Relaxed structures from a DFT study of atomic Cl adsorbed on Co/Si-terminated CoSi(100) precovered with 10.2 O per nm²

They can include metastable forms and reference structures, such as a clean host or a free molecule. Learned potentials proposed many of the starting structures, and made any amorphous part.

A slab (Co48O12Si48), relaxed in rev-vdW-DF2 with the first 48 atoms held:
108
Lattice="12.4992 0 0 -3.1248 9.3744 0 0 0 22.5" pbc="T T F"
Co 0 2.219 6
Co 6.25 2.219 6
Co 3.125 5.344 6
Co 9.374 5.344 6
Co 0 8.469 6
Co 6.25 8.469 6
Si 0.983 0 6.055
Si 7.232 0 6.055
Si 4.107 3.125 6.055
Si 10.357 3.125 6.055
Si 0.983 6.25 6.055
Si 7.232 6.25 6.055
Si 4.687 0.58 6.874
Si 10.937 0.58 6.874
Co 2.468 1.562 6.929
Co 8.718 1.562 6.929
Si 1.562 3.704 6.874
Si 7.812 3.704 6.874
Co -0.657 4.687 6.929
Co 5.593 4.687 6.929
Si -1.562 6.829 6.874
Si 4.687 6.829 6.874
Co 2.468 7.812 6.929
Co 8.718 7.812 6.929
Co 4.687 2.468 8.21
Co 10.937 2.468 8.21
Co 1.562 5.593 8.21
Co 7.812 5.593 8.21
Co -1.562 8.718 8.21
Co 4.687 8.718 8.21
Si 0.58 1.562 8.264
Si 6.829 1.562 8.264
Si 3.704 4.687 8.264
Si 9.954 4.687 8.264
Si 0.58 7.812 8.264
Si 6.829 7.812 8.264
Co 5.344 0 9.139
Co 11.594 0 9.139
Si 3.125 0.983 9.084
Si 9.374 0.983 9.084
Co 2.219 3.125 9.139
Co 8.469 3.125 9.139
Si 0 4.107 9.084
Si 6.25 4.107 9.084
Co -0.906 6.25 9.139
Co 5.344 6.25 9.139
Si 3.125 7.232 9.084
Si 9.374 7.232 9.084
Si 7.226 0.031 10.439
Co 0.022 2.211 10.413
Co 6.263 2.251 10.384
Co 3.13 5.358 10.414
Co 9.37 5.364 10.383
Co -0.024 8.491 10.445
Co 6.288 8.489 10.409
Si 0.988 0.002 10.546
Si 4.116 3.13 10.514
Si 10.338 3.187 10.521
Si 0.978 6.24 10.54
Si 7.221 6.251 10.494
Si 4.689 0.574 11.307
Si 10.977 0.552 11.26
Co 8.705 1.566 11.312
Si 1.563 3.717 11.301
Si 7.808 3.768 11.259
Co -0.588 4.63 11.299
Si -1.536 6.719 11.305
Si 4.666 6.817 11.257
Co 2.563 1.57 11.401
Co 5.578 4.678 11.381
Co 2.388 7.826 11.379
Co 8.701 7.766 11.372
Co 10.898 2.384 12.53
Co 4.7 8.707 12.452
Co -1.671 8.511 12.638
Si 0.547 1.845 12.743
Co 4.922 2.452 12.681
Co 1.718 5.542 12.672
Co 7.727 5.671 12.687
Si 6.801 7.817 12.826
Si 7.116 1.631 12.895
Si 3.779 4.652 12.96
Si 0.771 7.902 13.145
Co 8.658 3.306 13.296
Co -0.59 6.215 13.337
Co 11.859 0.122 13.385
Co 5.568 0.215 13.427
Co 5.226 6.405 13.432
Si 9.458 0.98 13.489
Co 2.211 3.077 13.456
Si 9.474 6.653 13.491
Si 3.232 7.274 13.484
Si 6.152 4.123 13.593
Si 3.185 1.237 13.752
O -0.297 9.014 14.01
Si 10.656 3.923 14.154
O 9.686 8.135 14.214
O 7.023 8.961 14.198
O 7.571 4.522 14.338
O 8.162 1.601 14.394
O 0.787 5.467 14.375
O 4.652 1.509 14.471
O 4.838 4.784 14.456
O 10.403 5.597 14.463
O 1.988 7.955 14.458
Si 0.773 3.921 14.931
O -0.757 3.599 15.404
O 2.126 3.311 15.478

A slab (Co48O12Si48), relaxed in rev-vdW-DF2 with the first 48 atoms held:
108
Lattice="12.4992 0 0 -3.1248 9.3744 0 0 0 22.5" pbc="T T F"
Co 0 2.219 6
Co 6.25 2.219 6
Co 3.125 5.344 6
Co 9.374 5.344 6
Co 0 8.469 6
Co 6.25 8.469 6
Si 0.983 0 6.055
Si 7.232 0 6.055
Si 4.107 3.125 6.055
Si 10.357 3.125 6.055
Si 0.983 6.25 6.055
Si 7.232 6.25 6.055
Si 4.687 0.58 6.874
Si 10.937 0.58 6.874
Co 2.468 1.562 6.929
Co 8.718 1.562 6.929
Si 1.562 3.704 6.874
Si 7.812 3.704 6.874
Co -0.657 4.687 6.929
Co 5.593 4.687 6.929
Si -1.562 6.829 6.874
Si 4.687 6.829 6.874
Co 2.468 7.812 6.929
Co 8.718 7.812 6.929
Co 4.687 2.468 8.21
Co 10.937 2.468 8.21
Co 1.562 5.593 8.21
Co 7.812 5.593 8.21
Co -1.562 8.718 8.21
Co 4.687 8.718 8.21
Si 0.58 1.562 8.264
Si 6.829 1.562 8.264
Si 3.704 4.687 8.264
Si 9.954 4.687 8.264
Si 0.58 7.812 8.264
Si 6.829 7.812 8.264
Co 5.344 0 9.139
Co 11.594 0 9.139
Si 3.125 0.983 9.084
Si 9.374 0.983 9.084
Co 2.219 3.125 9.139
Co 8.469 3.125 9.139
Si 0 4.107 9.084
Si 6.25 4.107 9.084
Co -0.906 6.25 9.139
Co 5.344 6.25 9.139
Si 3.125 7.232 9.084
Si 9.374 7.232 9.084
Co -0.007 2.222 10.393
Co 6.26 2.247 10.391
Co 9.361 5.345 10.396
Co 3.13 5.379 10.424
Co 0.022 8.508 10.375
Co 6.258 8.488 10.397
Si 7.207 0.071 10.53
Si 4.102 3.127 10.489
Si 7.248 6.233 10.517
Si 0.95 6.286 10.485
Si -2.13 9.365 10.518
Si 10.319 3.152 10.64
Si 1.502 3.702 11.244
Si 4.719 6.801 11.236
Si 4.684 0.632 11.272
Si 10.952 0.58 11.3
Si 7.86 3.64 11.33
Co 5.591 4.641 11.342
Co -0.645 4.702 11.304
Co 2.407 7.816 11.341
Co 8.779 7.78 11.286
Co 8.773 1.493 11.411
Co 2.468 1.577 11.358
Si -1.636 6.77 11.373
Co 1.586 5.57 12.543
Co 4.694 8.59 12.492
Co 7.767 5.501 12.646
Co -1.38 8.767 12.618
Co 11.17 2.426 12.67
Co 4.664 2.576 12.676
Si 6.923 8.009 12.687
Si 3.796 4.744 12.788
Si 0.694 1.531 12.952
Si 0.768 7.869 13.018
Co 5.582 0.211 13.288
Co 8.899 3.232 13.338
Co 2.219 3.351 13.346
Co 5.639 6.383 13.358
Co -0.924 6.549 13.444
Co 8.64 9.241 13.408
Si 6.399 3.629 13.485
Si -0.296 4.242 13.509
Si 3.183 7.268 13.488
Si 3.042 1.007 13.573
Si 7.624 1.022 13.899
O 6.631 5.108 14.229
Si 9.478 5.16 14.242
O 3.933 5.891 14.179
O 4.473 1.418 14.304
O 1.153 4.563 14.27
Si 10.159 0.887 14.358
O 1.762 1.796 14.399
O 1.917 7.93 14.419
O 10.358 2.516 14.463
O 7.305 2.603 14.479
O -1.357 5.013 14.593
Si -2.551 7.754 14.562
O 8.735 0.548 15.1
O 9.133 6.439 15.235
O 9.365 9.086 15.26

A slab (Co48O12Si48), relaxed in rev-vdW-DF2 with the first 48 atoms held:
108
Lattice="12.4992 0 0 -3.1248 9.3744 0 0 0 22.5" pbc="T T F"
Co 0 2.219 6
Co 6.25 2.219 6
Co 3.125 5.344 6
Co 9.374 5.344 6
Co 0 8.469 6
Co 6.25 8.469 6
Si 0.983 0 6.055
Si 7.232 0 6.055
Si 4.107 3.125 6.055
Si 10.357 3.125 6.055
Si 0.983 6.25 6.055
Si 7.232 6.25 6.055
Si 4.687 0.58 6.874
Si 10.937 0.58 6.874
Co 2.468 1.562 6.929
Co 8.718 1.562 6.929
Si 1.562 3.704 6.874
Si 7.812 3.704 6.874
Co -0.657 4.687 6.929
Co 5.593 4.687 6.929
Si -1.562 6.829 6.874
Si 4.687 6.829 6.874
Co 2.468 7.812 6.929
Co 8.718 7.812 6.929
Co 4.687 2.468 8.21
Co 10.937 2.468 8.21
Co 1.562 5.593 8.21
Co 7.812 5.593 8.21
Co -1.562 8.718 8.21
Co 4.687 8.718 8.21
Si 0.58 1.562 8.264
Si 6.829 1.562 8.264
Si 3.704 4.687 8.264
Si 9.954 4.687 8.264
Si 0.58 7.812 8.264
Si 6.829 7.812 8.264
Co 5.344 0 9.139
Co 11.594 0 9.139
Si 3.125 0.983 9.084
Si 9.374 0.983 9.084
Co 2.219 3.125 9.139
Co 8.469 3.125 9.139
Si 0 4.107 9.084
Si 6.25 4.107 9.084
Co -0.906 6.25 9.139
Co 5.344 6.25 9.139
Si 3.125 7.232 9.084
Si 9.374 7.232 9.084
Co 0.004 2.237 10.403
Co 6.254 2.231 10.402
Si 10.347 3.199 10.433
Co 3.162 5.362 10.423
Co 9.381 5.37 10.383
Co -0.021 8.486 10.405
Co 6.269 8.483 10.373
Si 7.244 0.001 10.464
Si 4.098 3.103 10.541
Si 1.004 6.232 10.518
Si 7.212 6.257 10.527
Si 0.927 0.004 10.587
Si 4.691 0.593 11.266
Co 8.692 1.538 11.274
Si 7.872 3.695 11.294
Si 1.608 3.774 11.273
Co -0.572 4.638 11.32
Si -1.548 6.69 11.33
Si 4.735 6.837 11.267
Co 2.51 7.817 11.319
Si 10.886 0.483 11.439
Co 2.489 1.543 11.399
Co 5.566 4.62 11.401
Co 8.639 7.777 11.447
Co 10.813 2.477 12.417
Co 7.767 5.528 12.595
Si 0.652 7.966 12.606
Co -1.548 8.523 12.605
Co 4.687 8.701 12.551
Si 0.426 2.122 12.678
Co 4.749 2.344 12.726
Co 1.742 5.635 12.694
Si 6.974 1.572 12.775
Si 3.791 4.643 12.959
Co 2.217 3.102 13.409
Co -0.544 6.326 13.419
Co 5.316 6.372 13.357
Si 7.095 7.772 13.368
Co 5.381 0.057 13.476
Co 8.671 3.026 13.459
Si 9.444 6.849 13.485
Co 12.071 0.303 13.593
Si 6.163 3.993 13.602
Si 3.235 7.229 13.564
Si 2.622 0.992 13.751
O 6.056 9.041 13.939
Si 9.816 1.253 14.126
Si 10.585 4.059 14.113
O 4.166 1.207 14.337
O 7.588 4.352 14.352
O 4.884 4.778 14.418
O 0.843 5.54 14.373
O 10.329 5.733 14.425
O -1.651 9.372 14.405
O 8.408 7.757 14.498
O 2.445 8.041 14.742
Si 0.76 3.977 14.885
O 11.101 1.038 15.079
O -0.788 3.763 15.323
O 2.083 3.285 15.413

A slab (Co48O12Si48), relaxed in rev-vdW-DF2 with the first 48 atoms held:
108
Lattice="12.4992 0 0 -3.1248 9.3744 0 0 0 22.5" pbc="T T F"
Co 0 2.219 6
Co 6.25 2.219 6
Co 3.125 5.344 6
Co 9.374 5.344 6
Co 0 8.469 6
Co 6.25 8.469 6
Si 0.983 0 6.055
Si 7.232 0 6.055
Si 4.107 3.125 6.055
Si 10.357 3.125 6.055
Si 0.983 6.25 6.055
Si 7.232 6.25 6.055
Si 4.687 0.58 6.874
Si 10.937 0.58 6.874
Co 2.468 1.562 6.929
Co 8.718 1.562 6.929
Si 1.562 3.704 6.874
Si 7.812 3.704 6.874
Co -0.657 4.687 6.929
Co 5.593 4.687 6.929
Si -1.562 6.829 6.874
Si 4.687 6.829 6.874
Co 2.468 7.812 6.929
Co 8.718 7.812 6.929
Co 4.687 2.468 8.21
Co 10.937 2.468 8.21
Co 1.562 5.593 8.21
Co 7.812 5.593 8.21
Co -1.562 8.718 8.21
Co 4.687 8.718 8.21
Si 0.58 1.562 8.264
Si 6.829 1.562 8.264
Si 3.704 4.687 8.264
Si 9.954 4.687 8.264
Si 0.58 7.812 8.264
Si 6.829 7.812 8.264
Co 5.344 0 9.139
Co 11.594 0 9.139
Si 3.125 0.983 9.084
Si 9.374 0.983 9.084
Co 2.219 3.125 9.139
Co 8.469 3.125 9.139
Si 0 4.107 9.084
Si 6.25 4.107 9.084
Co -0.906 6.25 9.139
Co 5.344 6.25 9.139
Si 3.125 7.232 9.084
Si 9.374 7.232 9.084
Co 0.014 2.206 10.404
Co 6.273 2.242 10.397
Co 3.139 5.369 10.422
Co 9.384 5.379 10.382
Co -0.004 8.487 10.424
Co 6.263 8.488 10.375
Si 7.238 0.017 10.475
Si 4.109 3.121 10.494
Si 10.358 3.185 10.474
Si 0.984 6.254 10.545
Si 7.213 6.275 10.518
Si -2.161 9.354 10.545
Si 4.669 0.561 11.308
Co 8.76 1.559 11.26
Si 1.544 3.707 11.298
Si 7.866 3.732 11.268
Co -0.591 4.645 11.293
Si -1.549 6.728 11.306
Si 4.716 6.846 11.255
Si 10.898 0.51 11.4
Co 2.547 1.544 11.392
Co 5.557 4.656 11.36
Co 2.424 7.837 11.374
Co 8.618 7.803 11.448
Co 10.946 2.468 12.466
Co 4.659 8.69 12.549
Co 4.87 2.449 12.63
Co 7.75 5.564 12.59
Co -1.682 8.518 12.597
Si 7.069 1.637 12.717
Si 0.575 1.698 12.655
Co 1.697 5.543 12.671
Si 3.75 4.59 12.936
Si 0.714 7.963 13.173
Co -0.609 6.246 13.338
Co 5.526 0.223 13.41
Co 8.694 3.089 13.412
Co 5.248 6.365 13.369
Si 6.998 7.755 13.368
Co 2.131 3.055 13.455
Si 9.393 6.931 13.508
Si 3.185 7.215 13.468
Co 11.845 0.186 13.627
Si 6.172 4.088 13.565
Si 3.117 1.203 13.726
O 5.998 9.079 13.916
Si 9.737 1.304 14.116
Si 10.526 4.101 14.143
O -0.407 9.002 14.108
O 4.588 1.524 14.422
O 7.588 4.372 14.354
O 4.841 4.752 14.404
O 0.773 5.477 14.356
O 10.285 5.784 14.422
O 1.977 7.961 14.449
O 8.292 7.754 14.55
Si 0.644 3.936 14.907
O 10.994 1.007 15.094
O 1.95 3.222 15.443
O -0.896 3.774 15.392

A slab (Co48O12Si48, net moment 2 μB), relaxed in rev-vdW-DF2 with the first 48 atoms held:
108
Lattice="12.4992 0 0 -3.1248 9.3744 0 0 0 22.5" pbc="T T F"
Co 0 2.219 6
Co 6.25 2.219 6
Co 3.125 5.344 6
Co 9.374 5.344 6
Co 0 8.469 6
Co 6.25 8.469 6
Si 0.983 0 6.055
Si 7.232 0 6.055
Si 4.107 3.125 6.055
Si 10.357 3.125 6.055
Si 0.983 6.25 6.055
Si 7.232 6.25 6.055
Si 4.687 0.58 6.874
Si 10.937 0.58 6.874
Co 2.468 1.562 6.929
Co 8.718 1.562 6.929
Si 1.562 3.704 6.874
Si 7.812 3.704 6.874
Co -0.657 4.687 6.929
Co 5.593 4.687 6.929
Si -1.562 6.829 6.874
Si 4.687 6.829 6.874
Co 2.468 7.812 6.929
Co 8.718 7.812 6.929
Co 4.687 2.468 8.21
Co 10.937 2.468 8.21
Co 1.562 5.593 8.21
Co 7.812 5.593 8.21
Co -1.562 8.718 8.21
Co 4.687 8.718 8.21
Si 0.58 1.562 8.264
Si 6.829 1.562 8.264
Si 3.704 4.687 8.264
Si 9.954 4.687 8.264
Si 0.58 7.812 8.264
Si 6.829 7.812 8.264
Co 5.344 0 9.139
Co 11.594 0 9.139
Si 3.125 0.983 9.084
Si 9.374 0.983 9.084
Co 2.219 3.125 9.139
Co 8.469 3.125 9.139
Si 0 4.107 9.084
Si 6.25 4.107 9.084
Co -0.906 6.25 9.139
Co 5.344 6.25 9.139
Si 3.125 7.232 9.084
Si 9.374 7.232 9.084
Si 7.226 0.029 10.438
Co 0.015 2.217 10.411
Co 6.263 2.252 10.385
Co 3.13 5.356 10.414
Co 9.366 5.368 10.384
Co -0.025 8.489 10.448
Co 6.287 8.484 10.407
Si 0.988 0.001 10.543
Si 4.117 3.13 10.516
Si 10.334 3.189 10.529
Si 0.974 6.236 10.544
Si 7.221 6.251 10.496
Si 4.691 0.572 11.306
Si 10.971 0.55 11.256
Co 8.706 1.561 11.311
Si 1.565 3.713 11.304
Si 7.808 3.766 11.26
Co -0.585 4.627 11.321
Si -1.542 6.718 11.307
Si 4.667 6.814 11.256
Co 2.566 1.564 11.396
Co 5.577 4.677 11.389
Co 2.389 7.821 11.373
Co 8.7 7.769 11.386
Co 10.898 2.368 12.533
Co 4.697 8.701 12.45
Co -1.667 8.514 12.636
Si 0.553 1.829 12.73
Co 4.924 2.447 12.685
Co 1.725 5.54 12.672
Co 7.731 5.665 12.688
Si 6.803 7.811 12.825
Si 7.115 1.629 12.893
Si 3.78 4.642 12.972
Si 0.779 7.895 13.13
Co 8.66 3.299 13.292
Co -0.592 6.199 13.332
Co 11.857 0.112 13.393
Co 5.571 0.211 13.423
Co 5.235 6.397 13.433
Si 9.453 0.971 13.493
Co 2.211 3.065 13.452
Si 9.473 6.647 13.509
Si 3.233 7.261 13.476
Si 6.156 4.116 13.599
Si 3.183 1.226 13.752
O -0.288 8.998 14.005
Si 10.667 3.912 14.148
O 9.694 8.121 14.237
O 7.007 8.946 14.203
O 7.578 4.516 14.338
O 8.157 1.595 14.394
O 0.801 5.491 14.408
O 1.995 7.953 14.447
O 4.652 1.501 14.467
O 4.842 4.776 14.464
O 10.398 5.579 14.47
Si 0.788 3.938 14.932
O -0.74 3.589 15.39
O 2.133 3.299 15.469

A slab (ClCo48O12Si48), relaxed in rev-vdW-DF2 with the first 48 atoms held:
109
Lattice="12.4992 0 0 -3.1248 9.3744 0 0 0 25" pbc="T T F"
Co 0 2.219 6
Co 6.25 2.219 6
Co 3.125 5.344 6
Co 9.374 5.344 6
Co 0 8.469 6
Co 6.25 8.469 6
Si 0.983 0 6.055
Si 7.232 0 6.055
Si 4.107 3.125 6.055
Si 10.357 3.125 6.055
Si 0.983 6.25 6.055
Si 7.232 6.25 6.055
Si 4.687 0.58 6.874
Si 10.937 0.58 6.874
Co 2.468 1.562 6.929
Co 8.718 1.562 6.929
Si 1.562 3.704 6.874
Si 7.812 3.704 6.874
Co -0.657 4.687 6.929
Co 5.593 4.687 6.929
Si -1.562 6.829 6.874
Si 4.687 6.829 6.874
Co 2.468 7.812 6.929
Co 8.718 7.812 6.929
Co 4.687 2.468 8.21
Co 10.937 2.468 8.21
Co 1.562 5.593 8.21
Co 7.812 5.593 8.21
Co -1.562 8.718 8.21
Co 4.687 8.718 8.21
Si 0.58 1.562 8.264
Si 6.829 1.562 8.264
Si 3.704 4.687 8.264
Si 9.954 4.687 8.264
Si 0.58 7.812 8.264
Si 6.829 7.812 8.264
Co 5.344 0 9.139
Co 11.594 0 9.139
Si 3.125 0.983 9.084
Si 9.374 0.983 9.084
Co 2.219 3.125 9.139
Co 8.469 3.125 9.139
Si 0 4.107 9.084
Si 6.25 4.107 9.084
Co -0.906 6.25 9.139
Co 5.344 6.25 9.139
Si 3.125 7.232 9.084
Si 9.374 7.232 9.084
Co 0.015 2.212 10.398
Co 6.262 2.252 10.406
Co 3.12 5.359 10.405
Co 9.397 5.376 10.397
Co -0.026 8.475 10.406
Co 6.255 8.472 10.425
Si 7.216 0 10.473
Si 4.106 3.127 10.5
Si 10.348 3.193 10.479
Si 7.225 6.248 10.49
Si 0.946 6.288 10.631
Si -2.138 9.357 10.563
Si 4.627 0.506 11.339
Si 10.96 0.536 11.255
Co 8.72 1.534 11.253
Si 1.552 3.724 11.275
Si 7.868 3.744 11.285
Co -0.597 4.617 11.324
Si -1.502 6.776 11.329
Si 4.643 6.835 11.267
Co 2.489 7.83 11.319
Co 2.537 1.518 11.418
Co 5.583 4.697 11.361
Co 8.716 7.754 11.361
Co 10.88 2.376 12.465
Co 4.84 2.528 12.628
Co 7.731 5.633 12.638
Co 4.702 8.743 12.603
Si 6.989 1.66 12.704
Si 0.528 1.862 12.726
Co 1.746 5.568 12.669
Co -1.661 8.615 12.715
Si 6.916 7.86 12.834
Si 3.795 4.693 12.92
Co -0.522 6.304 13.308
Co 11.841 0.124 13.373
Co 5.422 0.273 13.396
Co 2.223 3.107 13.369
Co 8.649 3.089 13.366
Co 5.335 6.466 13.38
Si 9.477 6.64 13.441
Si 9.344 0.99 13.462
Si 2.763 7.362 13.537
Si 6.152 4.135 13.586
Si 3.139 1.241 13.745
Si 10.708 3.968 14.027
O 9.636 8.115 14.195
O 7.034 9.051 14.226
O 4.234 7.678 14.268
O 4.619 1.639 14.408
O 7.582 4.346 14.369
O 4.845 4.878 14.406
O 0.883 5.551 14.404
O 10.386 5.599 14.409
O 1.718 8.153 14.63
O -0.614 9.354 14.578
Si 0.056 7.829 14.8
Si 0.828 3.967 14.863
O -0.71 3.636 15.28
O 2.158 3.293 15.4
Cl -0.273 7.367 16.767

A slab (ClCo48O12Si48), relaxed in rev-vdW-DF2 with the first 48 atoms held:
109
Lattice="12.4992 0 0 -3.1248 9.3744 0 0 0 25" pbc="T T F"
Co 0 2.219 6
Co 6.25 2.219 6
Co 3.125 5.344 6
Co 9.374 5.344 6
Co 0 8.469 6
Co 6.25 8.469 6
Si 0.983 0 6.055
Si 7.232 0 6.055
Si 4.107 3.125 6.055
Si 10.357 3.125 6.055
Si 0.983 6.25 6.055
Si 7.232 6.25 6.055
Si 4.687 0.58 6.874
Si 10.937 0.58 6.874
Co 2.468 1.562 6.929
Co 8.718 1.562 6.929
Si 1.562 3.704 6.874
Si 7.812 3.704 6.874
Co -0.657 4.687 6.929
Co 5.593 4.687 6.929
Si -1.562 6.829 6.874
Si 4.687 6.829 6.874
Co 2.468 7.812 6.929
Co 8.718 7.812 6.929
Co 4.687 2.468 8.21
Co 10.937 2.468 8.21
Co 1.562 5.593 8.21
Co 7.812 5.593 8.21
Co -1.562 8.718 8.21
Co 4.687 8.718 8.21
Si 0.58 1.562 8.264
Si 6.829 1.562 8.264
Si 3.704 4.687 8.264
Si 9.954 4.687 8.264
Si 0.58 7.812 8.264
Si 6.829 7.812 8.264
Co 5.344 0 9.139
Co 11.594 0 9.139
Si 3.125 0.983 9.084
Si 9.374 0.983 9.084
Co 2.219 3.125 9.139
Co 8.469 3.125 9.139
Si 0 4.107 9.084
Si 6.25 4.107 9.084
Co -0.906 6.25 9.139
Co 5.344 6.25 9.139
Si 3.125 7.232 9.084
Si 9.374 7.232 9.084
Co 0.011 2.228 10.384
Co 6.28 2.248 10.405
Co 3.159 5.321 10.355
Co 9.385 5.378 10.401
Co -0.054 8.485 10.371
Si 0.961 0.006 10.514
Si 7.185 0.032 10.536
Si 4.117 3.062 10.546
Si 0.999 6.232 10.482
Si 7.218 6.259 10.477
Co 6.221 8.502 10.463
Si 10.345 3.213 10.552
Si 10.966 0.609 11.264
Co 2.513 1.507 11.315
Si 1.526 3.673 11.276
Si 7.817 3.758 11.264
Co 5.596 4.671 11.343
Si -1.519 6.82 11.297
Si 4.608 6.811 11.263
Co 2.464 7.781 11.274
Co 8.742 1.551 11.382
Co -0.615 4.725 11.359
Co 8.695 7.783 11.358
Si 4.572 0.439 11.476
Co 1.83 5.492 12.521
Co 11.053 2.489 12.566
Co 0.362 7.237 12.554
Co -1.667 8.647 12.639
Co 4.921 2.459 12.683
Co 7.676 5.733 12.666
Si 6.82 7.861 12.724
Co 4.536 8.608 12.662
Si 0.707 1.782 12.84
Si 3.851 4.674 12.871
Si 7.135 1.604 12.986
Co 2.432 3.049 13.312
Co 8.655 3.414 13.273
Co 11.85 0.161 13.389
Co 5.25 6.468 13.4
Si 9.454 6.694 13.453
Co 5.42 0.292 13.551
Si 9.607 1.231 13.577
Si 6.18 4.138 13.563
Si -1.037 4.431 13.662
O 6.906 9.02 14.06
O 10.398 5.589 14.227
Si 2.377 6.938 14.223
O 3.944 7.585 14.154
O 9.733 8.169 14.184
Si 0.101 8.659 14.216
O 7.595 4.57 14.313
O 8.23 1.706 14.44
O 4.88 4.851 14.402
O 4.673 1.749 14.494
Si 1.566 4.502 14.626
O 1.626 8.304 14.925
O -0.03 4.363 14.998
Si 3.096 1.935 15.08
O 2.602 0.349 15.299
O 2.237 5.784 15.45
Cl 3.173 2.719 16.989

A slab (ClCo48O12Si48), relaxed in rev-vdW-DF2 with the first 48 atoms held:
109
Lattice="12.4992 0 0 -3.1248 9.3744 0 0 0 25" pbc="T T F"
Co 0 2.219 6
Co 6.25 2.219 6
Co 3.125 5.344 6
Co 9.374 5.344 6
Co 0 8.469 6
Co 6.25 8.469 6
Si 0.983 0 6.055
Si 7.232 0 6.055
Si 4.107 3.125 6.055
Si 10.357 3.125 6.055
Si 0.983 6.25 6.055
Si 7.232 6.25 6.055
Si 4.687 0.58 6.874
Si 10.937 0.58 6.874
Co 2.468 1.562 6.929
Co 8.718 1.562 6.929
Si 1.562 3.704 6.874
Si 7.812 3.704 6.874
Co -0.657 4.687 6.929
Co 5.593 4.687 6.929
Si -1.562 6.829 6.874
Si 4.687 6.829 6.874
Co 2.468 7.812 6.929
Co 8.718 7.812 6.929
Co 4.687 2.468 8.21
Co 10.937 2.468 8.21
Co 1.562 5.593 8.21
Co 7.812 5.593 8.21
Co -1.562 8.718 8.21
Co 4.687 8.718 8.21
Si 0.58 1.562 8.264
Si 6.829 1.562 8.264
Si 3.704 4.687 8.264
Si 9.954 4.687 8.264
Si 0.58 7.812 8.264
Si 6.829 7.812 8.264
Co 5.344 0 9.139
Co 11.594 0 9.139
Si 3.125 0.983 9.084
Si 9.374 0.983 9.084
Co 2.219 3.125 9.139
Co 8.469 3.125 9.139
Si 0 4.107 9.084
Si 6.25 4.107 9.084
Co -0.906 6.25 9.139
Co 5.344 6.25 9.139
Si 3.125 7.232 9.084
Si 9.374 7.232 9.084
Si 7.225 0.036 10.432
Co 0.025 2.216 10.399
Co 6.264 2.261 10.382
Co 3.121 5.351 10.404
Co 9.38 5.382 10.393
Co -0.022 8.484 10.411
Co 6.283 8.487 10.412
Si 4.118 3.12 10.523
Si 10.335 3.185 10.486
Si 7.225 6.265 10.493
Si 0.996 0 10.57
Si 0.925 6.279 10.663
Si 4.673 0.516 11.329
Si 10.969 0.544 11.253
Co 8.693 1.567 11.304
Si 1.56 3.721 11.293
Si 7.809 3.776 11.26
Si -1.528 6.799 11.302
Si 4.651 6.824 11.258
Co 2.464 7.82 11.286
Co 2.582 1.524 11.432
Co -0.624 4.601 11.352
Co 5.589 4.695 11.372
Co 8.716 7.777 11.384
Co 10.914 2.376 12.47
Co 4.684 8.734 12.456
Si 0.569 1.848 12.732
Co 4.957 2.484 12.674
Co 1.793 5.552 12.655
Co 7.721 5.726 12.682
Co -1.641 8.639 12.727
Si 6.774 7.85 12.833
Si 7.126 1.639 12.922
Si 3.823 4.663 12.95
Co -0.425 6.36 13.195
Co 8.707 3.388 13.259
Co 5.528 0.231 13.387
Co 11.839 0.168 13.402
Co 2.259 3.097 13.401
Co 5.169 6.471 13.443
Si 3.118 7.34 13.441
Si 9.483 1.059 13.493
Si 9.439 6.767 13.47
Si 6.183 4.165 13.59
Si 3.171 1.216 13.759
Si 10.934 4.192 13.76
O 9.661 8.211 14.247
O 6.993 9.009 14.191
O 7.615 4.569 14.316
O 10.459 5.744 14.323
O 4.665 1.556 14.409
O 8.19 1.7 14.387
O 4.869 4.831 14.452
O 1.027 5.76 14.463
O -0.414 9.18 14.451
O 2.041 8.09 14.596
Si 0.94 4.139 14.833
Si 0.385 7.695 14.755
O -0.621 3.81 15.119
O 2.208 3.39 15.417
Cl -0.018 7.382 16.736
